Relaxed crystal structures

BaNi2V2O8 (R-3), relaxed in r2SCAN:
{"group": "R-3", "cell": {"a": 4.99, "c": 22.753}, "sites": [["Ba", "3a", 0, 0, 0], ["Ni", "6c", 0, 0, 0.169], ["V", "6c", 0, 0, 0.4258], ["O", "6c", 0, 0, 0.3526], ["O", "18f", -0.0044, 0.3392, 0.2182]]}

BaV(BO3)2 (R-3), relaxed in r2SCAN:
{"group": "R-3", "cell": {"a": 5.021, "c": 16.199}, "sites": [["Ba", "3a", 0, 0, 0], ["V", "3b", 0, 0, 0.5], ["B", "6c", 0, 0, 0.2323], ["O", "18f", 0.1905, -0.1214, 0.2364]]}

BaMn(BO3)2 (R-3), relaxed in r2SCAN:
{"group": "R-3", "cell": {"a": 4.867, "c": 17.172}, "sites": [["Ba", "3a", 0, 0, 0], ["Mn", "3b", 0, 0, 0.5], ["B", "6c", 0, 0, 0.2252], ["O", "18f", 0.2351, -0.0772, 0.2309]]}

BaPd(BO3)2 (R-3), relaxed in r2SCAN:
{"group": "R-3", "cell": {"a": 4.903, "c": 17.893}, "sites": [["Ba", "3a", 0, 0, 0], ["Pd", "3b", 0, 0, 0.5], ["B", "6c", 0, 0, 0.2246], ["O", "18f", 0.2527, -0.0478, 0.2311]]}

BaNi2V2O8 (R-3), relaxed in PBEsol:
{"group": "R-3", "cell": {"a": 4.937, "c": 22.63}, "sites": [["Ba", "3a", 0, 0, 0], ["Ni", "6c", 0, 0, 0.1687], ["V", "6c", 0, 0, 0.4262], ["O", "6c", 0, 0, 0.3524], ["O", "18f", -0.0089, 0.3341, 0.2175]]}
